Relaxed point defects in Se6Y4Na3S2Ag (P3m1)

Each is one defect in a periodic cell, named by the atoms that it adds and removes. Nearby atoms may have rearranged, and its site needn't be the most stable one. Unless it was free, the lattice is the bulk crystal's, which may come from another functional.

S in place of one Ag atom (Ag6Na21S15Se42Y28, charge +1), loosely relaxed in r2SCAN:
112
Lattice="2.0521 10.6632 0 10.2606 3.5544 0 4.1043 0 -27.4953" pbc="T T T"
Se 6.136 3.529 -27.425
Se 10.253 3.508 -27.433
Se 8.238 7.091 -27.39
Se 12.286 7.116 -27.402
Se 10.244 10.52 -27.429
Se 6.206 10.661 -27.427
Se 14.335 10.685 -27.422
Y 8.192 4.704 -25.884
Y 12.315 4.726 -25.919
Y 6.187 8.274 -25.881
Y 14.352 8.31 -25.883
Y 6.055 1.249 -25.789
Y 12.409 11.898 -25.78
Y 10.263 8.138 -25.726
Se 8.202 2.318 -24.267
Se 10.267 5.815 -24.189
Se 6.158 5.914 -24.248
Se 14.328 5.937 -24.223
Se 8.226 9.489 -24.249
Se 12.298 9.488 -24.239
Se 14.408 13.042 -24.23
Na 6.16 3.568 -22.358
Na 8.192 7.092 -22.352
Na 14.387 10.651 -22.357
Na 10.26 3.519 -22.328
Na 12.3 7.11 -22.333
Na 6.17 10.672 -22.339
Na 10.262 10.664 -22.349
Se 6.16 1.192 -20.5
Se 4.104 4.744 -20.502
Se 8.206 4.739 -20.501
Se 12.313 4.737 -20.499
Se 6.154 8.296 -20.5
Se 10.259 8.297 -20.501
Se 12.316 11.843 -20.496
Y 4.105 2.372 -18.881
Y 8.212 2.371 -18.882
Y 6.156 5.924 -18.881
Y 10.26 5.923 -18.88
Y 8.209 9.481 -18.882
Y 12.316 9.478 -18.882
Y 14.363 13.033 -18.879
S 6.16 3.556 -17.423
S 10.261 3.553 -17.422
S 4.107 7.11 -17.424
S 8.209 7.109 -17.426
S 12.314 7.111 -17.424
S 6.158 10.662 -17.425
S 10.265 10.664 -17.426
Na 4.104 4.741 -15.678
Na 8.206 4.745 -15.677
Na 12.317 4.739 -15.683
Na 6.164 8.295 -15.68
Na 10.262 8.297 -15.682
Na 12.309 11.85 -15.676
Na 8.209 11.852 -15.681
S 4.102 2.377 -13.874
S 8.206 2.376 -13.87
S 6.156 5.928 -13.869
S 10.263 5.931 -13.873
S 4.106 9.487 -13.872
S 8.209 9.486 -13.872
S 12.309 9.48 -13.872
Y 6.154 3.559 -12.435
Y 10.262 3.562 -12.44
Y 4.102 7.116 -12.441
Y 8.212 7.115 -12.441
Y 12.314 7.113 -12.436
Y 6.159 10.673 -12.439
Y 10.261 10.669 -12.437
Se 2.054 1.189 -10.798
Se 4.102 4.746 -10.799
Se 8.21 4.746 -10.797
Se 6.16 8.299 -10.801
Se 10.263 8.297 -10.802
Se 8.212 11.854 -10.796
Se 12.311 11.855 -10.797
Na 4.101 2.387 -9.017
Na 8.212 2.387 -9.006
Na 6.152 5.941 -9.007
Na 10.26 5.935 -9.007
Na 4.108 9.487 -9.012
Na 8.215 9.486 -9.011
Na 12.307 9.495 -9.005
Se 2.033 3.612 -7.053
Se 6.16 3.61 -7.067
Se 6.157 10.684 -7.1
Se 10.266 3.565 -7.04
Se 4.089 7.146 -7.044
Se 8.221 7.143 -7.039
Se 10.258 10.682 -7.021
Y 2.074 1.24 -5.506
Y 8.218 4.765 -5.454
Y 6.147 8.324 -5.495
Y 8.185 11.911 -5.507
Y 4.111 4.765 -5.443
Y 10.269 8.316 -5.427
Y 12.298 11.862 -5.45
Se 4.105 2.387 -3.907
Se 10.27 5.945 -3.826
Se 2.063 5.952 -3.793
Se 6.165 5.964 -3.832
Se 4.123 9.547 -3.837
Se 8.175 9.552 -3.834
Se 10.253 13.055 -3.837
Ag 2.132 3.529 -2.474
Ag 6.078 3.548 -2.489
Ag 10.262 3.53 -2.471
Ag 8.226 7.165 -2.461
Ag 10.233 10.648 -2.467
Ag 4.131 7.185 -2.439
S 6.151 9.991 -2.01

S in place of one Y atom (Ag7Na21S15Se42Y27, charge +1), loosely relaxed in r2SCAN:
112
Lattice="2.0521 10.6632 0 10.2606 3.5544 0 4.1043 0 -27.4953" pbc="T T T"
Se 10.325 3.559 -27.423
Se 8.178 7.058 -27.412
Se 12.285 7.167 -27.409
Se 14.376 10.668 -27.426
Se 4.306 0.125 -27.313
Se 6.154 3.309 -27.314
Se 10.043 10.775 -27.325
S 6.158 1.181 -25.975
Y 8.232 4.702 -25.865
Y 12.313 11.862 -25.865
Y 12.33 4.774 -25.849
Y 6.168 8.286 -25.844
Y 10.218 8.289 -25.848
Y 14.351 8.288 -25.844
Se 4.249 2.302 -24.353
Se 8.07 2.271 -24.371
Se 8.199 9.638 -24.356
Se 6.182 5.937 -24.249
Se 10.252 5.912 -24.217
Se 12.307 9.457 -24.246
Se 14.339 13.042 -24.248
Na 6.159 3.538 -22.397
Na 6.166 10.677 -22.398
Na 10.237 10.674 -22.392
Na 14.367 10.662 -22.375
Na 10.269 3.55 -22.348
Na 8.197 7.091 -22.345
Na 12.295 7.12 -22.347
Se 6.152 1.189 -20.511
Se 4.101 4.737 -20.524
Se 8.206 4.732 -20.522
Se 12.314 4.741 -20.523
Se 6.155 8.3 -20.522
Se 10.252 8.297 -20.524
Se 12.306 11.85 -20.524
Y 4.105 2.371 -18.894
Y 8.206 2.363 -18.892
Y 6.151 5.925 -18.902
Y 10.26 5.924 -18.895
Y 8.208 9.481 -18.894
Y 12.311 9.479 -18.903
Y 14.36 13.03 -18.9
S 6.156 3.559 -17.436
S 10.262 3.554 -17.439
S 4.102 7.107 -17.442
S 8.206 7.104 -17.441
S 12.312 7.112 -17.44
S 6.151 10.658 -17.438
S 10.266 10.658 -17.434
Na 4.101 4.738 -15.678
Na 8.204 4.741 -15.681
Na 12.315 4.736 -15.684
Na 6.16 8.291 -15.682
Na 10.263 8.293 -15.681
Na 8.208 11.849 -15.685
Na 12.309 11.849 -15.679
S 4.104 2.369 -13.864
S 8.206 2.369 -13.862
S 6.156 5.924 -13.861
S 10.261 5.924 -13.863
S 4.105 9.48 -13.865
S 8.208 9.481 -13.863
S 12.311 9.477 -13.862
Y 6.156 3.554 -12.427
Y 10.263 3.555 -12.43
Y 4.104 7.111 -12.43
Y 8.211 7.109 -12.428
Y 12.313 7.106 -12.427
Y 6.156 10.662 -12.428
Y 10.262 10.662 -12.427
Se 2.055 1.181 -10.783
Se 4.105 4.738 -10.787
Se 8.21 4.734 -10.786
Se 6.157 8.291 -10.785
Se 10.261 8.292 -10.787
Se 8.21 11.847 -10.786
Se 12.314 11.848 -10.785
Na 4.104 2.373 -8.987
Na 6.16 5.922 -8.989
Na 10.258 5.92 -8.989
Na 4.107 9.478 -8.982
Na 8.208 9.482 -8.986
Na 12.309 9.477 -8.99
Na 10.265 13.022 -8.982
Se 6.16 3.546 -7.024
Se 10.257 3.535 -7.032
Se 2.035 3.565 -7.032
Se 4.095 7.105 -7.026
Se 8.212 7.116 -7.025
Se 6.175 10.669 -7.03
Se 10.257 10.656 -6.992
Y 2.051 1.183 -5.482
Y 4.105 4.733 -5.458
Y 8.211 4.738 -5.457
Y 6.152 8.293 -5.455
Y 10.25 8.29 -5.413
Y 12.316 11.832 -5.419
Y 8.216 11.855 -5.416
Se 4.093 2.366 -3.824
Se 2.064 5.868 -3.771
Se 6.159 5.921 -3.825
Se 10.266 5.908 -3.821
Se 4.107 9.482 -3.821
Se 8.167 9.495 -3.766
Se 10.301 13.058 -3.774
Ag 6.129 3.546 -2.467
Ag 4.116 7.122 -2.457
Ag 8.227 7.084 -2.457
Ag 10.273 10.657 -2.484
Ag 2.046 3.454 -2.355
Ag 10.337 3.587 -2.353
Ag 6.074 10.709 -2.369

S in place of one Y atom (Ag7Na21S15Se42Y27, charge -1), relaxed in r2SCAN:
112
Lattice="2.0521 10.6632 0 10.2606 3.5544 0 4.1043 0 -27.4953" pbc="T T T"
Se 10.305 10.624 -27.465
Se 16.403 14.208 -27.472
S 6.142 1.229 -27.377
Se 10.299 3.618 -27.38
Se 12.262 7.188 -27.366
Se 8.203 7.098 -27.347
Se 14.386 10.754 -27.331
Y 8.195 4.676 -25.781
Y 12.367 4.839 -25.761
Y 14.314 8.297 -25.757
Y 12.282 11.938 -25.776
Y 6.226 8.311 -25.724
Y 10.173 8.331 -25.727
Se 8.287 2.434 -24.172
Se 6.14 5.914 -24.175
Se 10.253 5.932 -24.19
Se 14.282 6.019 -24.172
Se 12.285 9.55 -24.182
Se 14.401 13.073 -24.194
Se 8.201 9.401 -24.125
Na 6.158 3.481 -22.512
Na 10.176 10.749 -22.51
Na 6.226 10.76 -22.508
Na 10.268 3.565 -22.418
Na 8.196 7.106 -22.398
Na 12.307 7.146 -22.417
Na 14.366 10.693 -22.398
Se 6.157 1.202 -20.442
Se 8.204 4.748 -20.444
Se 12.31 4.748 -20.444
Se 4.107 4.756 -20.443
Se 6.147 8.311 -20.443
Se 10.265 8.311 -20.446
Se 12.309 11.86 -20.445
Y 4.1 2.383 -18.876
Y 8.212 2.381 -18.872
Y 6.156 5.939 -18.873
Y 10.258 5.939 -18.873
Y 8.21 9.483 -18.879
Y 12.313 9.49 -18.873
Y 14.364 13.043 -18.872
S 6.157 3.562 -17.375
S 10.261 3.563 -17.372
S 4.104 7.117 -17.367
S 8.207 7.119 -17.367
S 12.314 7.117 -17.369
S 6.16 10.671 -17.375
S 10.259 10.672 -17.372
Na 4.104 4.738 -15.696
Na 8.206 4.743 -15.698
Na 12.318 4.737 -15.695
Na 6.157 8.298 -15.693
Na 10.262 8.298 -15.694
Na 8.207 11.853 -15.694
Na 12.309 11.853 -15.697
S 4.105 2.359 -13.834
S 8.208 2.359 -13.836
S 6.159 5.912 -13.836
S 10.262 5.915 -13.836
S 4.104 9.471 -13.835
S 8.211 9.469 -13.834
S 12.311 9.467 -13.835
Y 6.159 3.543 -12.416
Y 10.261 3.543 -12.418
Y 4.108 7.097 -12.419
Y 8.211 7.096 -12.416
Y 12.315 7.096 -12.415
Y 6.158 10.651 -12.417
Y 10.263 10.653 -12.414
Se 2.055 1.168 -10.776
Se 4.109 4.722 -10.776
Se 8.214 4.725 -10.775
Se 6.16 8.279 -10.773
Se 10.264 8.279 -10.778
Se 8.208 11.833 -10.774
Se 12.318 11.834 -10.776
Na 4.099 2.348 -8.956
Na 6.164 5.902 -8.953
Na 10.264 5.907 -8.956
Na 4.106 9.457 -8.957
Na 8.206 9.454 -8.955
Na 12.323 9.454 -8.961
Na 10.265 13.012 -8.964
Se 2.062 3.522 -7.051
Se 6.153 3.533 -7.063
Se 10.259 3.546 -7.06
Se 4.112 7.079 -7.067
Se 8.207 7.079 -7.061
Se 6.141 10.63 -7.054
Se 10.26 10.632 -7.086
Y 10.273 8.259 -5.47
Y 8.202 11.814 -5.485
Y 12.312 11.83 -5.491
Y 2.047 1.161 -5.426
Y 4.105 4.714 -5.444
Y 8.201 4.712 -5.447
Y 6.157 8.258 -5.446
Se 2.054 5.942 -3.878
Se 8.248 9.437 -3.877
Se 10.232 12.973 -3.883
Se 4.118 2.33 -3.838
Se 6.155 5.895 -3.836
Se 10.248 5.892 -3.836
Se 4.098 9.441 -3.842
Ag 10.163 3.438 -2.489
Ag 2.063 3.599 -2.536
Ag 6.235 10.537 -2.48
Ag 6.175 3.522 -2.399
Ag 4.118 7.069 -2.366
Ag 8.199 7.071 -2.385
Ag 10.284 10.592 -2.342
Se 1.979 3.738 -0.02

S in place of one Y atom (Ag7Na21S15Se42Y27, charge -3), loosely relaxed in r2SCAN:
112
Lattice="2.0521 10.6632 0 10.2606 3.5544 0 4.1043 0 -27.4953" pbc="T T T"
Se 4.092 0.013 -27.384
Se 6.144 3.568 -27.375
Se 10.245 3.565 -27.379
Se 8.198 7.121 -27.378
Se 12.301 7.123 -27.38
Se 10.249 10.674 -27.377
Se 14.352 10.673 -27.379
Y 6.145 1.194 -25.837
Y 8.198 4.75 -25.834
Y 12.302 4.75 -25.84
Y 6.146 8.304 -25.839
Y 10.252 8.303 -25.834
Y 14.354 8.304 -25.834
Y 12.304 11.858 -25.836
Se 4.094 2.376 -24.21
Se 8.201 2.375 -24.21
Se 6.148 5.933 -24.208
Se 10.251 5.932 -24.21
Se 8.2 9.485 -24.21
Se 12.306 9.487 -24.206
Se 14.359 13.043 -24.212
Na 10.256 3.562 -22.352
Na 6.154 3.543 -22.346
Na 8.193 7.122 -22.338
Na 12.295 7.111 -22.348
Na 6.158 10.666 -22.338
Na 10.256 10.671 -22.344
Na 14.368 10.683 -22.344
Se 4.111 4.737 -20.55
Se 6.157 1.169 -20.509
Se 8.208 4.734 -20.548
Se 12.32 4.737 -20.531
Se 6.16 8.312 -20.505
Se 10.244 8.3 -20.53
Se 12.318 11.865 -20.544
Y 4.118 2.372 -18.886
Y 8.21 2.372 -18.879
Y 6.165 5.919 -18.895
Y 10.259 5.911 -18.895
Y 12.315 9.483 -18.922
Y 14.353 13.042 -18.871
Y 8.217 9.465 -18.825
S 6.162 3.559 -17.471
S 10.25 3.558 -17.472
S 4.1 7.101 -17.49
S 8.22 7.065 -17.491
S 12.338 7.108 -17.518
S 6.14 10.674 -17.452
S 10.297 10.665 -17.497
Na 10.649 8.085 -15.604
Na 8.176 4.788 -15.528
Na 4.1 4.888 -15.544
Na 5.95 8.339 -15.529
Na 12.17 11.797 -15.547
Na 8.033 11.897 -15.472
Na 12.447 4.637 -15.359
S 8.464 9.145 -14.577
S 4.06 2.66 -13.983
S 14.106 12.91 -13.973
S 8.094 2.379 -13.896
S 10.244 5.903 -13.886
S 6.114 6.008 -13.864
S 12.264 9.505 -13.814
S 7.574 10.027 -12.918
Y 6.064 3.52 -12.39
Y 10.281 3.57 -12.435
Y 12.315 7.054 -12.421
Y 4.073 7.197 -12.391
Y 8.079 7.303 -12.44
Y 10.108 10.7 -12.425
Se 8.176 4.821 -10.879
Se 1.906 1.23 -10.755
Se 4.017 4.723 -10.757
Se 10.211 8.342 -10.804
Se 12.25 11.866 -10.773
Se 6.044 8.035 -10.567
Se 8.362 12.074 -10.544
Na 8.037 9.569 -9.281
Na 4.016 2.278 -9.205
Na 10.172 5.98 -9.151
Na 4.12 9.535 -9.209
Na 8.327 2.542 -9.056
Na 6.118 5.732 -9.056
Na 12.264 9.507 -9.112
Se 2.054 3.559 -6.999
Se 6.162 3.566 -6.968
Se 10.262 3.564 -6.984
Se 4.085 7.099 -6.991
Se 8.218 7.095 -6.994
Se 6.147 10.667 -7.008
Se 10.273 10.661 -6.997
Y 2.057 1.193 -5.452
Y 6.156 8.287 -5.481
Y 10.261 8.294 -5.452
Y 8.22 11.842 -5.471
Y 4.104 4.742 -5.436
Y 8.214 4.746 -5.417
Y 12.313 11.844 -5.439
Se 4.121 2.357 -3.795
Se 2.052 5.916 -3.777
Se 6.158 5.939 -3.78
Se 10.28 5.924 -3.776
Se 4.119 9.478 -3.802
Se 8.205 9.475 -3.805
Se 10.26 13.023 -3.781
Ag 2.096 3.542 -2.419
Ag 10.275 3.53 -2.433
Ag 6.164 3.567 -2.426
Ag 4.095 7.111 -2.424
Ag 8.228 7.109 -2.426
Ag 10.258 10.642 -2.425
Ag 6.164 10.65 -2.42

S in place of one Y atom (Ag7Na21S15Se42Y27, charge -2, atomic moments summing to 0.6 μB), loosely relaxed in r2SCAN:
112
Lattice="2.0521 10.6632 0 10.2606 3.5544 0 4.1043 0 -27.4953" pbc="T T T"
Se 4.097 0.011 -27.387
Se 6.148 3.562 -27.383
Se 10.253 3.564 -27.386
Se 8.201 7.117 -27.383
Se 12.304 7.118 -27.384
Se 10.252 10.673 -27.384
Se 14.357 10.672 -27.383
Y 6.15 1.192 -25.836
Y 8.203 4.746 -25.836
Y 12.306 4.745 -25.839
Y 6.152 8.302 -25.838
Y 10.254 8.302 -25.837
Y 14.359 8.301 -25.835
Y 12.307 11.856 -25.836
Se 4.097 2.372 -24.211
Se 8.204 2.374 -24.212
Se 6.153 5.93 -24.211
Se 10.257 5.93 -24.212
Se 8.203 9.484 -24.211
Se 12.307 9.484 -24.209
Se 14.364 13.038 -24.213
Na 6.158 3.549 -22.36
Na 10.26 3.563 -22.362
Na 8.202 7.113 -22.359
Na 12.301 7.118 -22.362
Na 6.153 10.663 -22.356
Na 10.25 10.667 -22.357
Na 14.367 10.672 -22.357
Se 6.153 1.179 -20.502
Se 4.108 4.74 -20.527
Se 8.204 4.74 -20.522
Se 12.312 4.742 -20.518
Se 6.154 8.305 -20.499
Se 10.245 8.3 -20.513
Se 12.31 11.858 -20.523
Y 4.105 2.372 -18.886
Y 8.208 2.37 -18.88
Y 6.156 5.929 -18.889
Y 10.259 5.917 -18.885
Y 12.311 9.483 -18.907
Y 14.348 13.043 -18.874
Y 8.207 9.473 -18.847
S 6.16 3.567 -17.467
S 10.245 3.56 -17.458
S 4.095 7.103 -17.472
S 8.212 7.091 -17.458
S 12.326 7.114 -17.487
S 6.138 10.673 -17.453
S 10.275 10.658 -17.465
Na 6.008 1.309 -15.573
Na 4.088 4.834 -15.597
Na 8.188 4.771 -15.586
Na 10.52 8.143 -15.643
Na 5.958 8.335 -15.59
Na 12.182 11.822 -15.583
Na 12.422 4.661 -15.432
S 8.367 9.322 -14.419
S 4.078 2.635 -13.976
S 14.122 12.92 -13.983
S 8.105 2.367 -13.875
S 10.228 5.921 -13.872
S 6.143 6.006 -13.871
S 12.24 9.487 -13.823
S 7.48 9.951 -12.636
Y 4.053 7.188 -12.463
Y 6.068 3.555 -12.446
Y 10.299 3.561 -12.441
Y 12.336 7.039 -12.42
Y 8.15 7.21 -12.393
Y 10.148 10.68 -12.389
Se 1.931 1.221 -10.764
Se 4.053 4.758 -10.774
Se 8.173 4.771 -10.837
Se 10.257 8.315 -10.774
Se 12.265 11.85 -10.777
Se 6.072 8.111 -10.634
Se 8.323 12.028 -10.61
Na 4.01 2.314 -9.165
Na 4.111 9.553 -9.154
Na 10.211 5.941 -9.1
Na 8.132 9.527 -9.143
Na 12.304 9.494 -9.068
Na 8.313 2.469 -9.01
Na 6.142 5.781 -9.027
Se 2.053 3.56 -7.02
Se 6.158 3.558 -7.002
Se 10.261 3.563 -7.004
Se 4.095 7.108 -7.021
Se 8.208 7.102 -7.019
Se 6.151 10.667 -7.024
Se 10.265 10.661 -7.019
Y 2.057 1.193 -5.461
Y 4.101 4.743 -5.458
Y 6.151 8.293 -5.477
Y 10.261 8.292 -5.465
Y 8.211 11.844 -5.47
Y 12.314 11.844 -5.457
Y 8.208 4.743 -5.441
Se 4.114 2.366 -3.809
Se 2.051 5.921 -3.802
Se 6.154 5.931 -3.805
Se 10.269 5.923 -3.802
Se 4.109 9.479 -3.814
Se 8.207 9.473 -3.816
Se 10.261 13.026 -3.806
Ag 2.071 3.549 -2.424
Ag 10.265 3.538 -2.429
Ag 6.166 3.562 -2.427
Ag 4.095 7.111 -2.424
Ag 8.216 7.102 -2.425
Ag 6.159 10.657 -2.425
Ag 10.259 10.652 -2.425

Se in place of one Na atom (Ag7Na20S14Se43Y28, charge +1), loosely relaxed in r2SCAN:
112
Lattice="2.0521 10.6632 0 10.2606 3.5544 0 4.1043 0 -27.4953" pbc="T T T"
Se 9.97 3.416 -27.481
Se 16.219 14.102 -27.451
Se 5.948 3.476 -27.405
Se 12.235 6.938 -27.4
Se 8.037 7.036 -27.363
Se 10.01 10.462 -27.441
Y 5.991 1.092 -25.972
Y 12.032 4.505 -25.955
Y 10.221 8.095 -25.942
Y 5.881 8.168 -25.945
Y 14.218 8.301 -25.901
Y 12.038 11.707 -25.928
Y 8.019 4.65 -25.838
Se 14.055 12.84 -24.391
Se 7.987 2.245 -24.266
Se 12.139 9.336 -24.254
Se 14.146 5.601 -24.164
Se 5.976 5.838 -24.237
Se 10.11 5.842 -24.249
Se 7.865 9.449 -24.154
Se 6.392 10.778 -22.711
Na 10.331 3.544 -22.354
Na 6.174 3.511 -22.291
Na 8.199 7.069 -22.313
Na 12.282 7.12 -22.303
Na 10.244 10.729 -22.279
Na 14.375 10.739 -22.337
Se 4.219 4.825 -20.498
Se 8.341 4.804 -20.481
Se 12.48 4.815 -20.515
Se 6.297 8.433 -20.525
Se 10.364 8.383 -20.489
Se 12.422 11.941 -20.466
Se 6.392 1.347 -20.307
Y 6.285 6.01 -18.885
Y 10.39 6.018 -18.878
Y 12.44 9.567 -18.869
Y 14.506 13.131 -18.886
Y 4.254 2.465 -18.847
Y 8.379 2.483 -18.769
Y 8.347 9.597 -18.839
S 6.286 3.687 -17.376
S 10.443 3.674 -17.395
S 4.245 7.205 -17.441
S 8.333 7.193 -17.427
S 12.437 7.196 -17.419
S 10.419 10.736 -17.364
S 6.278 10.751 -17.392
Na 4.208 4.816 -15.669
Na 8.31 4.838 -15.657
Na 12.421 4.813 -15.658
Na 6.25 8.362 -15.669
Na 10.37 8.355 -15.666
Na 12.433 11.91 -15.653
Na 8.306 11.91 -15.649
S 4.161 2.409 -13.858
S 8.265 2.408 -13.857
S 6.216 5.964 -13.851
S 10.315 5.966 -13.852
S 4.162 9.515 -13.852
S 8.263 9.513 -13.856
S 12.374 9.514 -13.854
Y 6.209 3.587 -12.426
Y 10.314 3.587 -12.429
Y 4.158 7.142 -12.422
Y 8.262 7.145 -12.42
Y 12.365 7.141 -12.424
Y 6.209 10.696 -12.426
Y 10.314 10.696 -12.428
Se 2.098 1.209 -10.784
Se 4.15 4.763 -10.782
Se 8.255 4.762 -10.785
Se 6.203 8.32 -10.78
Se 10.309 8.323 -10.784
Se 8.255 11.875 -10.787
Se 12.357 11.874 -10.783
Na 4.118 2.379 -8.997
Na 6.179 5.927 -8.998
Na 10.278 5.932 -8.999
Na 4.124 9.489 -8.999
Na 8.226 9.49 -8.999
Na 12.331 9.486 -8.993
Na 10.281 13.035 -8.997
Se 4.075 7.087 -7.056
Se 8.187 7.091 -7.051
Se 6.131 10.65 -7.053
Se 2.024 3.538 -7.047
Se 6.129 3.535 -7.041
Se 10.228 3.538 -7.05
Se 10.228 10.642 -7.042
Y 2.016 1.161 -5.474
Y 4.076 4.716 -5.472
Y 8.175 4.721 -5.465
Y 6.123 8.272 -5.49
Y 10.234 8.274 -5.462
Y 8.176 11.825 -5.463
Y 12.281 11.824 -5.475
Se 4.062 2.342 -3.833
Se 2.042 5.897 -3.827
Se 6.12 5.918 -3.831
Se 10.227 5.901 -3.831
Se 4.074 9.444 -3.845
Se 8.164 9.444 -3.832
Se 10.231 13.011 -3.833
Ag 2.021 3.536 -2.452
Ag 10.259 3.531 -2.486
Ag 6.137 3.56 -2.506
Ag 8.186 7.085 -2.453
Ag 10.254 10.631 -2.528
Ag 6.124 10.651 -2.474
Ag 4.086 7.113 -2.406
Se 10.017 10.531 0.002

Se in place of one Na atom (Ag7Na20S14Se43Y28, charge +3), loosely relaxed in r2SCAN:
112
Lattice="2.0521 10.6632 0 10.2606 3.5544 0 4.1043 0 -27.4953" pbc="T T T"
Se 4.104 0.007 -27.357
Se 10.27 3.523 -27.357
Se 6.119 3.57 -27.358
Se 8.24 7.135 -27.357
Se 12.41 7.081 -27.369
Se 10.172 10.589 -27.374
Se 14.341 10.79 -27.375
Y 6.149 1.218 -25.881
Y 8.209 4.742 -25.854
Y 12.29 4.721 -25.882
Y 10.381 8.191 -25.91
Y 6.198 8.291 -25.882
Y 14.397 8.474 -25.938
Y 12.144 11.795 -25.93
Se 8.211 2.359 -24.219
Se 6.145 5.928 -24.225
Se 10.274 5.932 -24.213
Se 12.32 9.485 -24.238
Se 4.09 2.149 -23.991
Se 8.04 9.59 -24.007
Se 14.567 13.134 -23.987
Se 6.142 10.671 -22.482
Na 6.186 3.6 -22.383
Na 10.207 3.562 -22.38
Na 8.228 7.064 -22.39
Na 12.266 7.159 -22.364
Na 14.354 10.608 -22.362
Na 10.312 10.678 -22.364
Se 6.043 1.133 -20.683
Se 12.432 4.668 -20.699
Se 6.161 8.426 -20.686
Se 4.101 4.739 -20.555
Se 8.204 4.744 -20.563
Se 10.252 8.296 -20.557
Se 12.314 11.853 -20.558
Y 4.095 2.378 -18.908
Y 8.273 2.386 -18.922
Y 6.132 5.86 -18.917
Y 10.202 5.979 -18.915
Y 8.217 9.491 -18.909
Y 12.309 9.481 -18.924
Y 14.363 13.017 -18.909
S 6.173 3.533 -17.538
S 10.274 3.584 -17.546
S 4.135 7.11 -17.526
S 8.176 7.11 -17.536
S 12.296 7.079 -17.532
S 6.152 10.664 -17.511
S 10.243 10.694 -17.522
Na 4.101 4.737 -15.616
Na 8.205 4.742 -15.61
Na 12.322 4.744 -15.629
Na 6.15 8.301 -15.63
Na 10.257 8.295 -15.622
Na 8.203 11.839 -15.629
Na 12.311 11.854 -15.618
S 4.104 2.375 -13.904
S 8.207 2.371 -13.907
S 6.158 5.924 -13.905
S 10.259 5.927 -13.906
S 4.104 9.482 -13.906
S 8.211 9.477 -13.906
S 12.309 9.479 -13.913
Y 6.158 3.554 -12.432
Y 10.262 3.555 -12.434
Y 4.104 7.111 -12.436
Y 8.21 7.11 -12.431
Y 12.312 7.109 -12.432
Y 6.159 10.664 -12.435
Y 10.261 10.664 -12.431
Se 2.056 1.183 -10.807
Se 4.107 4.738 -10.811
Se 8.21 4.736 -10.808
Se 6.157 8.293 -10.807
Se 10.263 8.293 -10.81
Se 8.211 11.848 -10.808
Se 12.316 11.849 -10.806
Na 4.102 2.374 -8.983
Na 6.16 5.923 -8.982
Na 10.26 5.921 -8.986
Na 4.108 9.479 -8.977
Na 8.208 9.48 -8.984
Na 12.318 9.476 -8.986
Na 10.264 13.028 -8.979
Se 2.053 3.56 -7.006
Se 6.152 3.556 -7.005
Se 10.261 3.558 -7.014
Se 4.107 7.103 -7.006
Se 8.209 7.114 -7.009
Se 6.162 10.662 -7.008
Se 10.26 10.66 -7.007
Y 2.055 1.185 -5.439
Y 4.107 4.738 -5.427
Y 8.209 4.741 -5.441
Y 6.157 8.293 -5.432
Y 10.262 8.292 -5.43
Y 12.314 11.849 -5.442
Y 8.21 11.85 -5.433
Se 4.106 2.369 -3.766
Se 2.057 5.925 -3.768
Se 6.161 5.922 -3.767
Se 10.263 5.914 -3.782
Se 4.101 9.477 -3.783
Se 8.212 9.479 -3.761
Se 10.267 13.038 -3.785
Ag 6.141 10.659 -2.451
Ag 10.273 10.677 -2.451
Ag 2.043 3.55 -2.434
Ag 6.167 3.55 -2.433
Ag 10.263 3.545 -2.43
Ag 4.105 7.117 -2.431
Ag 8.215 7.101 -2.448
